Relaxed surfaces of TiNF (Pmmn)

Miller indices refer to the conventional cell with roughly a = 3.1 Å, b = 4.0 Å, c = 7.9 Å. A slab's termination, or an adsorbate's site, needn't be the most stable one. Unless it was free, the lattice is the bulk crystal's, which may come from another functional.

A (001) slab (6 F, 6 N and 6 Ti atoms), relaxed in r2SCAN+rVV10:
18
Lattice="3.0489 0 0 0 3.9267 0 0 0 30.3728" pbc="T T F"
F 2.287 0.982 7.349
Ti 0.762 0.982 8.671
N 0.762 2.945 9.012
N 2.287 0.982 9.959
Ti 2.287 2.945 10.302
F 0.762 2.945 11.627
F 2.287 0.982 13.043
Ti 0.762 0.982 14.37
N 0.762 2.945 14.719
N 2.287 0.982 15.654
Ti 2.287 2.945 16.003
F 0.762 2.945 17.33
F 2.287 0.982 18.746
Ti 0.762 0.982 20.071
N 0.762 2.945 20.414
N 2.287 0.982 21.36
Ti 2.287 2.945 21.701
F 0.762 2.945 23.024
